Relaxed structures from a DFT study of the Si adatom on Si-terminated CsCl-type RuSi(210)

They can include metastable forms and reference structures, such as a clean host or a free molecule. Learned potentials proposed many of the starting structures, and made any amorphous part.

A slab (Ru42Si43), relaxed in r2SCAN with the first 36 atoms held:
85
Lattice="8.7413 -6.5153 0 8.7413 6.5153 0 0 0 23" pbc="T T F"
Ru 5.827 -3.909 6.5
Ru 8.741 -3.909 6.5
Ru 11.655 -3.909 6.5
Ru 5.827 2.606 6.5
Ru 8.741 2.606 6.5
Ru 11.655 2.606 6.5
Si 4.371 -1.955 7.152
Si 7.284 -1.955 7.152
Si 10.198 -1.955 7.152
Si 13.112 -1.955 7.152
Si 7.284 4.561 7.152
Si 10.198 4.561 7.152
Ru 0 0 7.803
Ru 2.914 0 7.803
Ru 5.827 0 7.803
Ru 8.741 0 7.803
Ru 11.655 0 7.803
Ru 14.569 0 7.803
Si 7.284 -4.561 8.455
Si 10.198 -4.561 8.455
Si 4.371 1.955 8.455
Si 7.284 1.955 8.455
Si 10.198 1.955 8.455
Si 13.112 1.955 8.455
Ru 5.827 -2.606 9.106
Ru 8.741 -2.606 9.106
Ru 11.655 -2.606 9.106
Ru 5.827 3.909 9.106
Ru 8.741 3.909 9.106
Ru 11.655 3.909 9.106
Si 1.457 -0.652 9.758
Si 4.371 -0.651 9.758
Si 7.284 -0.651 9.758
Si 10.198 -0.651 9.758
Si 13.112 -0.651 9.758
Si 16.026 -0.651 9.758
Ru 8.738 -5.186 10.463
Ru 2.914 1.314 10.451
Ru 5.831 1.33 10.463
Ru 8.743 1.339 10.484
Ru 11.655 1.34 10.487
Ru 14.566 1.338 10.484
Si 10.192 -3.246 11.037
Si 13.118 -3.246 11.037
Si 4.373 -3.246 11.072
Si 7.27 -3.237 11.062
Si 7.299 3.278 11.062
Si 10.196 3.269 11.072
Ru 2.914 -1.345 11.685
Ru 5.822 -1.306 11.672
Ru 8.734 -1.302 11.653
Ru 11.655 -1.286 11.686
Ru 14.576 -1.302 11.653
Ru 8.747 5.209 11.672
Si 10.208 0.635 12.413
Si 13.101 0.635 12.413
Si 1.462 0.666 12.381
Si 4.365 0.665 12.381
Si 7.279 0.651 12.373
Si 16.03 0.651 12.373
Ru 11.655 -3.803 13.012
Ru 5.807 -3.802 13.128
Ru 8.722 -3.816 13.061
Ru 11.655 2.64 13.138
Ru 5.847 2.7 13.061
Ru 8.762 2.713 13.128
Si 10.094 -1.939 13.627
Si 13.216 -1.938 13.627
Si 4.35 -1.888 13.736
Si 7.236 -1.909 13.736
Si 7.333 4.607 13.735
Si 10.219 4.628 13.737
Ru 8.759 -6.485 14.197
Ru 5.809 0.03 14.197
Ru 8.708 -0.014 14.189
Ru 14.602 -0.014 14.189
Ru 2.913 0.052 14.185
Ru 11.655 -0.174 14.327
Si 7.31 -4.719 14.872
Si 10.207 -4.622 14.934
Si 10.209 1.719 14.884
Si 13.101 1.719 14.884
Si 7.258 1.796 14.872
Si 4.362 1.893 14.934
Si 11.655 -2.747 15.511

A slab (Ru42Si43), relaxed in r2SCAN with the first 36 atoms held:
85
Lattice="8.7413 -6.5153 0 8.7413 6.5153 0 0 0 23" pbc="T T F"
Ru 5.827 -3.909 6.5
Ru 8.741 -3.909 6.5
Ru 11.655 -3.909 6.5
Ru 5.827 2.606 6.5
Ru 8.741 2.606 6.5
Ru 11.655 2.606 6.5
Si 4.371 -1.955 7.152
Si 7.284 -1.955 7.152
Si 10.198 -1.955 7.152
Si 13.112 -1.955 7.152
Si 7.284 4.561 7.152
Si 10.198 4.561 7.152
Ru 0 0 7.803
Ru 2.914 0 7.803
Ru 5.827 0 7.803
Ru 8.741 0 7.803
Ru 11.655 0 7.803
Ru 14.569 0 7.803
Si 7.284 -4.561 8.455
Si 10.198 -4.561 8.455
Si 4.371 1.955 8.455
Si 7.284 1.955 8.455
Si 10.198 1.955 8.455
Si 13.112 1.955 8.455
Ru 5.827 -2.606 9.106
Ru 8.741 -2.606 9.106
Ru 11.655 -2.606 9.106
Ru 5.827 3.909 9.106
Ru 8.741 3.909 9.106
Ru 11.655 3.909 9.106
Si 1.457 -0.652 9.758
Si 4.371 -0.651 9.758
Si 7.284 -0.651 9.758
Si 10.198 -0.651 9.758
Si 13.112 -0.651 9.758
Si 16.026 -0.651 9.758
Ru 8.732 -5.196 10.433
Ru 2.91 1.318 10.437
Ru 5.827 1.341 10.478
Ru 8.737 1.349 10.484
Ru 11.644 1.358 10.493
Ru 14.555 1.351 10.472
Si 4.365 -3.228 11.061
Si 7.299 -3.244 11.068
Si 10.193 -3.242 11.054
Si 13.105 -3.233 11.076
Si 7.287 3.29 11.071
Si 10.198 3.282 11.071
Ru 11.656 -1.286 11.645
Ru 2.916 -1.298 11.676
Ru 5.827 -1.313 11.662
Ru 8.742 -1.297 11.654
Ru 14.577 -1.293 11.65
Ru 8.741 5.23 11.68
Si 10.197 0.64 12.385
Si 1.483 0.695 12.426
Si 4.385 0.66 12.352
Si 7.294 0.654 12.371
Si 13.099 0.65 12.373
Si 15.998 0.685 12.364
Ru 8.777 -3.841 13.004
Ru 11.711 -3.829 12.992
Ru 5.846 -3.809 13.104
Ru 5.874 2.739 13.094
Ru 8.764 2.723 13.125
Ru 11.676 2.72 13.149
Si 10.16 4.637 13.626
Si 4.402 -1.906 13.748
Si 7.291 -1.93 13.7
Si 13.106 -1.93 13.686
Si 10.162 -1.998 13.786
Si 7.344 4.638 13.752
Ru 8.758 -6.456 14.234
Ru 2.94 -0.058 14.235
Ru 11.642 -0.05 14.189
Ru 5.842 0.015 14.175
Ru 8.735 -0.027 14.187
Ru 14.559 -0.019 14.178
Si 4.329 1.783 14.774
Si 13.115 1.748 14.881
Si 7.279 1.778 14.882
Si 10.196 1.751 14.87
Si 7.066 -4.697 14.997
Si 9.148 -4.049 15.528
Si 1.509 0.416 16.027

A slab (Ru42Si43), relaxed in r2SCAN with the first 36 atoms held:
85
Lattice="8.7413 -6.5153 0 8.7413 6.5153 0 0 0 23" pbc="T T F"
Ru 5.827 -3.909 6.5
Ru 8.741 -3.909 6.5
Ru 11.655 -3.909 6.5
Ru 5.827 2.606 6.5
Ru 8.741 2.606 6.5
Ru 11.655 2.606 6.5
Si 4.371 -1.955 7.152
Si 7.284 -1.955 7.152
Si 10.198 -1.955 7.152
Si 13.112 -1.955 7.152
Si 7.284 4.561 7.152
Si 10.198 4.561 7.152
Ru 0 0 7.803
Ru 2.914 0 7.803
Ru 5.827 0 7.803
Ru 8.741 0 7.803
Ru 11.655 0 7.803
Ru 14.569 0 7.803
Si 7.284 -4.561 8.455
Si 10.198 -4.561 8.455
Si 4.371 1.955 8.455
Si 7.284 1.955 8.455
Si 10.198 1.955 8.455
Si 13.112 1.955 8.455
Ru 5.827 -2.606 9.106
Ru 8.741 -2.606 9.106
Ru 11.655 -2.606 9.106
Ru 5.827 3.909 9.106
Ru 8.741 3.909 9.106
Ru 11.655 3.909 9.106
Si 1.457 -0.652 9.758
Si 4.371 -0.651 9.758
Si 7.284 -0.651 9.758
Si 10.198 -0.651 9.758
Si 13.112 -0.651 9.758
Si 16.026 -0.651 9.758
Ru 8.742 -5.178 10.481
Ru 2.913 1.338 10.481
Ru 5.822 1.341 10.474
Ru 8.738 1.344 10.472
Ru 11.659 1.344 10.472
Ru 14.574 1.341 10.474
Si 4.374 -3.235 11.058
Si 7.283 -3.232 11.068
Si 10.198 -3.236 11.059
Si 13.113 -3.232 11.068
Si 7.281 3.28 11.058
Si 10.198 3.275 11.056
Ru 2.912 -1.315 11.667
Ru 5.825 -1.301 11.664
Ru 8.739 -1.292 11.666
Ru 11.658 -1.292 11.666
Ru 14.571 -1.301 11.664
Ru 8.743 5.2 11.667
Si 1.457 0.649 12.378
Si 16.025 0.65 12.375
Si 4.372 0.65 12.375
Si 7.264 0.666 12.353
Si 10.198 0.663 12.413
Si 13.132 0.666 12.353
Ru 5.825 -3.793 13.104
Ru 8.737 -3.798 13.1
Ru 11.659 -3.798 13.1
Ru 5.83 2.723 13.104
Ru 8.755 2.681 13.097
Ru 11.641 2.681 13.097
Si 10.198 -1.916 13.641
Si 4.368 -1.911 13.714
Si 7.3 -1.906 13.744
Si 13.095 -1.906 13.744
Si 7.287 4.605 13.714
Si 10.198 4.599 13.729
Ru 2.917 -0.007 14.184
Ru 5.841 -0.003 14.18
Ru 8.75 -0.028 14.236
Ru 11.645 -0.028 14.235
Ru 14.555 -0.003 14.181
Ru 8.739 6.508 14.184
Si 7.271 -4.738 14.867
Si 10.198 -4.736 14.875
Si 4.385 1.777 14.868
Si 7.303 1.776 14.862
Si 13.092 1.776 14.863
Si 10.199 2.125 15.022
Si 10.199 0.104 16.2

A slab (Ru42Si43), relaxed in r2SCAN with the first 36 atoms held:
85
Lattice="8.7413 -6.5153 0 8.7413 6.5153 0 0 0 23" pbc="T T F"
Ru 5.827 -3.909 6.5
Ru 8.741 -3.909 6.5
Ru 11.655 -3.909 6.5
Ru 5.827 2.606 6.5
Ru 8.741 2.606 6.5
Ru 11.655 2.606 6.5
Si 4.371 -1.955 7.152
Si 7.284 -1.955 7.152
Si 10.198 -1.955 7.152
Si 13.112 -1.955 7.152
Si 7.284 4.561 7.152
Si 10.198 4.561 7.152
Ru 0 0 7.803
Ru 2.914 0 7.803
Ru 5.827 0 7.803
Ru 8.741 0 7.803
Ru 11.655 0 7.803
Ru 14.569 0 7.803
Si 7.284 -4.561 8.455
Si 10.198 -4.561 8.455
Si 4.371 1.955 8.455
Si 7.284 1.955 8.455
Si 10.198 1.955 8.455
Si 13.112 1.955 8.455
Ru 5.827 -2.606 9.106
Ru 8.741 -2.606 9.106
Ru 11.655 -2.606 9.106
Ru 5.827 3.909 9.106
Ru 8.741 3.909 9.106
Ru 11.655 3.909 9.106
Si 1.457 -0.652 9.758
Si 4.371 -0.651 9.758
Si 7.284 -0.651 9.758
Si 10.198 -0.651 9.758
Si 13.112 -0.651 9.758
Si 16.026 -0.651 9.758
Ru 2.915 1.299 10.418
Ru 5.826 1.298 10.418
Ru 8.737 -5.172 10.482
Ru 8.745 1.343 10.482
Ru 11.658 1.355 10.476
Ru 14.566 1.355 10.476
Si 10.17 -3.23 11.034
Si 7.313 3.285 11.034
Si 7.272 -3.248 11.09
Si 13.112 -3.204 11.082
Si 10.211 3.267 11.09
Si 13.112 3.256 11.081
Ru 8.699 -1.291 11.644
Ru 11.614 -1.265 11.619
Ru 14.61 -1.265 11.619
Ru 8.784 5.224 11.644
Ru 2.925 -1.345 11.688
Ru 5.817 -1.344 11.688
Si 10.202 0.645 12.408
Si 16.022 0.645 12.408
Si 1.485 0.719 12.381
Si 4.371 0.678 12.359
Si 7.257 0.719 12.381
Si 13.112 0.514 12.472
Ru 11.596 -3.829 12.938
Ru 5.886 2.687 12.938
Ru 5.802 -3.891 13.148
Ru 8.704 -3.782 13.123
Ru 11.681 2.624 13.148
Ru 8.779 2.733 13.123
Si 10.111 -1.891 13.541
Si 7.372 4.624 13.541
Si 4.371 -1.868 13.728
Si 7.215 -1.909 13.741
Si 10.267 4.606 13.74
Ru 0.077 0.031 14.18
Ru 8.665 0.031 14.181
Ru 2.913 0.064 14.182
Ru 5.829 0.064 14.182
Ru 11.622 -0.202 14.297
Ru 14.603 -0.201 14.297
Si 4.37 1.895 14.761
Si 7.229 -4.856 14.878
Si 13.112 1.622 14.881
Si 10.254 1.659 14.878
Si 10.318 -4.552 14.995
Si 7.165 1.964 14.995
Si 11.801 -2.547 15.281
Si 5.68 3.97 15.279

A slab (Ru42Si43), relaxed in r2SCAN with the first 36 atoms held:
85
Lattice="8.7413 -6.5153 0 8.7413 6.5153 0 0 0 23" pbc="T T F"
Ru 5.827 -3.909 6.5
Ru 8.741 -3.909 6.5
Ru 11.655 -3.909 6.5
Ru 5.827 2.606 6.5
Ru 8.741 2.606 6.5
Ru 11.655 2.606 6.5
Si 4.371 -1.955 7.152
Si 7.284 -1.955 7.152
Si 10.198 -1.955 7.152
Si 13.112 -1.955 7.152
Si 7.284 4.561 7.152
Si 10.198 4.561 7.152
Ru 0 0 7.803
Ru 2.914 0 7.803
Ru 5.827 0 7.803
Ru 8.741 0 7.803
Ru 11.655 0 7.803
Ru 14.569 0 7.803
Si 7.284 -4.561 8.455
Si 10.198 -4.561 8.455
Si 4.371 1.955 8.455
Si 7.284 1.955 8.455
Si 10.198 1.955 8.455
Si 13.112 1.955 8.455
Ru 5.827 -2.606 9.106
Ru 8.741 -2.606 9.106
Ru 11.655 -2.606 9.106
Ru 5.827 3.909 9.106
Ru 8.741 3.909 9.106
Ru 11.655 3.909 9.106
Si 1.457 -0.652 9.758
Si 4.371 -0.651 9.758
Si 7.284 -0.651 9.758
Si 10.198 -0.651 9.758
Si 13.112 -0.651 9.758
Si 16.026 -0.651 9.758
Ru 8.745 1.318 10.438
Ru 11.664 1.319 10.433
Ru 8.752 -5.158 10.493
Ru 2.918 1.349 10.484
Ru 5.828 1.342 10.478
Ru 14.583 1.351 10.472
Si 4.356 -3.244 11.068
Si 7.29 -3.228 11.062
Si 10.198 -3.233 11.071
Si 13.109 -3.225 11.07
Si 7.291 3.282 11.077
Si 10.203 3.274 11.054
Ru 8.74 5.23 11.645
Ru 2.912 -1.297 11.654
Ru 5.828 -1.313 11.662
Ru 8.739 -1.298 11.676
Ru 11.655 -1.286 11.681
Ru 14.561 -1.293 11.65
Si 1.458 0.64 12.385
Si 4.361 0.654 12.37
Si 7.27 0.661 12.352
Si 10.172 0.695 12.426
Si 13.139 0.685 12.364
Si 16.039 0.65 12.373
Ru 8.685 2.687 12.992
Ru 11.62 2.674 13.003
Ru 5.809 -3.809 13.104
Ru 8.72 -3.796 13.149
Ru 11.633 -3.792 13.124
Ru 5.781 2.739 13.094
Si 10.236 -1.879 13.626
Si 4.365 -1.93 13.7
Si 7.253 -1.906 13.748
Si 7.29 4.585 13.686
Si 13.052 -1.877 13.752
Si 10.235 4.517 13.787
Ru 8.715 -0.058 14.235
Ru 2.921 -0.027 14.186
Ru 5.813 0.015 14.175
Ru 14.578 -0.019 14.178
Ru 11.638 0.06 14.234
Ru 8.755 6.465 14.189
Si 7.326 1.783 14.774
Si 7.281 -4.767 14.881
Si 10.2 -4.764 14.87
Si 4.375 1.778 14.882
Si 13.33 1.818 14.997
Si 11.249 2.467 15.529
Si 10.145 0.417 16.026

A slab (Ru42Si43), relaxed in r2SCAN with the first 36 atoms held:
85
Lattice="8.7413 -6.5153 0 8.7413 6.5153 0 0 0 23" pbc="T T F"
Ru 5.827 -3.909 6.5
Ru 8.741 -3.909 6.5
Ru 11.655 -3.909 6.5
Ru 5.827 2.606 6.5
Ru 8.741 2.606 6.5
Ru 11.655 2.606 6.5
Si 4.371 -1.955 7.152
Si 7.284 -1.955 7.152
Si 10.198 -1.955 7.152
Si 13.112 -1.955 7.152
Si 7.284 4.561 7.152
Si 10.198 4.561 7.152
Ru 0 0 7.803
Ru 2.914 0 7.803
Ru 5.827 0 7.803
Ru 8.741 0 7.803
Ru 11.655 0 7.803
Ru 14.569 0 7.803
Si 7.284 -4.561 8.455
Si 10.198 -4.561 8.455
Si 4.371 1.955 8.455
Si 7.284 1.955 8.455
Si 10.198 1.955 8.455
Si 13.112 1.955 8.455
Ru 5.827 -2.606 9.106
Ru 8.741 -2.606 9.106
Ru 11.655 -2.606 9.106
Ru 5.827 3.909 9.106
Ru 8.741 3.909 9.106
Ru 11.655 3.909 9.106
Si 1.457 -0.652 9.758
Si 4.371 -0.651 9.758
Si 7.284 -0.651 9.758
Si 10.198 -0.651 9.758
Si 13.112 -0.651 9.758
Si 16.026 -0.651 9.758
Ru 8.744 -5.177 10.483
Ru 2.914 1.34 10.487
Ru 5.825 1.338 10.483
Ru 8.738 1.33 10.464
Ru 11.655 1.314 10.451
Ru 14.572 1.33 10.463
Si 4.376 -3.246 11.037
Si 10.192 3.27 11.037
Si 7.299 -3.238 11.062
Si 10.196 -3.246 11.072
Si 13.114 -3.246 11.072
Si 7.269 3.278 11.063
Ru 2.913 -1.286 11.686
Ru 5.835 -1.302 11.653
Ru 8.746 -1.306 11.672
Ru 11.655 -1.344 11.684
Ru 14.563 -1.306 11.672
Ru 8.733 5.213 11.653
Si 1.466 0.635 12.412
Si 4.36 0.635 12.412
Si 7.289 0.651 12.372
Si 10.203 0.666 12.382
Si 13.106 0.666 12.382
Si 16.02 0.65 12.372
Ru 11.654 2.713 13.012
Ru 11.654 -3.875 13.138
Ru 5.846 -3.815 13.061
Ru 8.761 -3.802 13.127
Ru 5.805 2.713 13.127
Ru 8.721 2.7 13.062
Si 4.474 -1.938 13.628
Si 10.094 4.577 13.628
Si 7.333 -1.909 13.735
Si 10.218 -1.888 13.736
Si 13.091 -1.888 13.737
Si 7.234 4.607 13.735
Ru 5.861 -0.014 14.189
Ru 8.759 0.03 14.197
Ru 14.55 0.03 14.196
Ru 17.449 -0.014 14.189
Ru 11.655 0.051 14.186
Ru 2.913 -0.173 14.326
Si 10.209 -4.796 14.883
Si 7.258 -4.719 14.871
Si 4.359 1.719 14.883
Si 7.31 1.797 14.87
Si 10.206 1.893 14.935
Si 13.102 1.893 14.934
Si 11.655 3.767 15.511

A slab (Ru42Si43), relaxed in r2SCAN with the first 36 atoms held:
85
Lattice="8.7413 -6.5153 0 8.7413 6.5153 0 0 0 23" pbc="T T F"
Ru 5.827 -3.909 6.5
Ru 8.741 -3.909 6.5
Ru 11.655 -3.909 6.5
Ru 5.827 2.606 6.5
Ru 8.741 2.606 6.5
Ru 11.655 2.606 6.5
Si 4.371 -1.955 7.152
Si 7.284 -1.955 7.152
Si 10.198 -1.955 7.152
Si 13.112 -1.955 7.152
Si 7.284 4.561 7.152
Si 10.198 4.561 7.152
Ru 0 0 7.803
Ru 2.914 0 7.803
Ru 5.827 0 7.803
Ru 8.741 0 7.803
Ru 11.655 0 7.803
Ru 14.569 0 7.803
Si 7.284 -4.561 8.455
Si 10.198 -4.561 8.455
Si 4.371 1.955 8.455
Si 7.284 1.955 8.455
Si 10.198 1.955 8.455
Si 13.112 1.955 8.455
Ru 5.827 -2.606 9.106
Ru 8.741 -2.606 9.106
Ru 11.655 -2.606 9.106
Ru 5.827 3.909 9.106
Ru 8.741 3.909 9.106
Ru 11.655 3.909 9.106
Si 1.457 -0.652 9.758
Si 4.371 -0.651 9.758
Si 7.284 -0.651 9.758
Si 10.198 -0.651 9.758
Si 13.112 -0.651 9.758
Si 16.026 -0.651 9.758
Ru 8.741 -5.195 10.427
Ru 2.915 1.345 10.482
Ru 8.741 1.349 10.48
Ru 14.568 1.345 10.482
Ru 5.827 1.352 10.482
Ru 11.655 1.351 10.482
Si 4.375 -3.228 11.072
Si 7.286 -3.235 11.059
Si 10.197 -3.235 11.059
Si 13.108 -3.228 11.071
Si 7.282 3.282 11.068
Si 10.2 3.282 11.068
Ru 8.741 5.199 11.648
Ru 2.915 -1.301 11.661
Ru 5.829 -1.289 11.655
Ru 8.741 -1.288 11.653
Ru 11.653 -1.289 11.655
Ru 14.567 -1.301 11.661
Si 1.448 0.665 12.376
Si 4.38 0.662 12.377
Si 7.286 0.653 12.379
Si 10.196 0.653 12.379
Si 13.102 0.662 12.377
Si 16.034 0.664 12.375
Ru 8.741 -3.821 13.009
Ru 5.838 -3.771 13.11
Ru 11.643 -3.771 13.11
Ru 5.823 2.724 13.117
Ru 8.741 2.721 13.112
Ru 11.659 2.723 13.117
Si 4.351 -1.892 13.717
Si 7.313 -1.929 13.734
Si 10.169 -1.929 13.735
Si 13.131 -1.892 13.717
Si 7.295 4.64 13.706
Si 10.188 4.64 13.706
Ru 8.741 -6.496 14.181
Ru 2.915 0.034 14.169
Ru 5.836 -0.012 14.19
Ru 8.741 -0.014 14.191
Ru 11.646 -0.012 14.19
Ru 14.568 0.034 14.168
Si 7.261 -4.614 14.948
Si 10.22 -4.614 14.947
Si 4.359 1.782 14.872
Si 7.282 1.781 14.865
Si 10.2 1.781 14.865
Si 13.124 1.782 14.871
Si 8.741 -5.358 16.576

A slab (Ru42Si43), relaxed in r2SCAN with the first 36 atoms held:
85
Lattice="8.7413 -6.5153 0 8.7413 6.5153 0 0 0 23" pbc="T T F"
Ru 5.827 -3.909 6.5
Ru 8.741 -3.909 6.5
Ru 11.655 -3.909 6.5
Ru 5.827 2.606 6.5
Ru 8.741 2.606 6.5
Ru 11.655 2.606 6.5
Si 4.371 -1.955 7.152
Si 7.284 -1.955 7.152
Si 10.198 -1.955 7.152
Si 13.112 -1.955 7.152
Si 7.284 4.561 7.152
Si 10.198 4.561 7.152
Ru 0 0 7.803
Ru 2.914 0 7.803
Ru 5.827 0 7.803
Ru 8.741 0 7.803
Ru 11.655 0 7.803
Ru 14.569 0 7.803
Si 7.284 -4.561 8.455
Si 10.198 -4.561 8.455
Si 4.371 1.955 8.455
Si 7.284 1.955 8.455
Si 10.198 1.955 8.455
Si 13.112 1.955 8.455
Ru 5.827 -2.606 9.106
Ru 8.741 -2.606 9.106
Ru 11.655 -2.606 9.106
Ru 5.827 3.909 9.106
Ru 8.741 3.909 9.106
Ru 11.655 3.909 9.106
Si 1.457 -0.652 9.758
Si 4.371 -0.651 9.758
Si 7.284 -0.651 9.758
Si 10.198 -0.651 9.758
Si 13.112 -0.651 9.758
Si 16.026 -0.651 9.758
Ru 8.738 -5.185 10.463
Ru 2.914 1.314 10.451
Ru 5.831 1.33 10.464
Ru 8.744 1.339 10.484
Ru 11.655 1.34 10.487
Ru 14.567 1.338 10.484
Si 10.192 -3.246 11.037
Si 13.118 -3.246 11.037
Si 4.373 -3.246 11.072
Si 7.269 -3.237 11.063
Si 7.299 3.278 11.063
Si 10.196 3.27 11.072
Ru 2.914 -1.345 11.685
Ru 5.822 -1.306 11.672
Ru 8.734 -1.302 11.653
Ru 11.655 -1.286 11.686
Ru 14.577 -1.302 11.653
Ru 8.747 5.209 11.672
Si 10.208 0.635 12.412
Si 13.102 0.635 12.412
Si 1.462 0.665 12.382
Si 4.366 0.666 12.382
Si 7.28 0.651 12.373
Si 16.031 0.651 12.372
Ru 11.655 -3.803 13.012
Ru 5.807 -3.802 13.128
Ru 8.722 -3.815 13.061
Ru 11.655 2.639 13.138
Ru 5.847 2.7 13.062
Ru 8.763 2.713 13.128
Si 10.094 -1.938 13.627
Si 13.216 -1.938 13.627
Si 4.351 -1.888 13.736
Si 7.235 -1.909 13.736
Si 7.334 4.607 13.735
Si 10.218 4.628 13.736
Ru 8.759 -6.485 14.197
Ru 5.809 0.03 14.197
Ru 8.708 -0.014 14.189
Ru 14.602 -0.014 14.189
Ru 2.914 0.051 14.185
Ru 11.655 -0.175 14.326
Si 7.31 -4.718 14.872
Si 10.207 -4.622 14.934
Si 10.21 1.719 14.884
Si 13.1 1.719 14.884
Si 7.259 1.796 14.872
Si 4.362 1.893 14.935
Si 11.656 -2.748 15.512
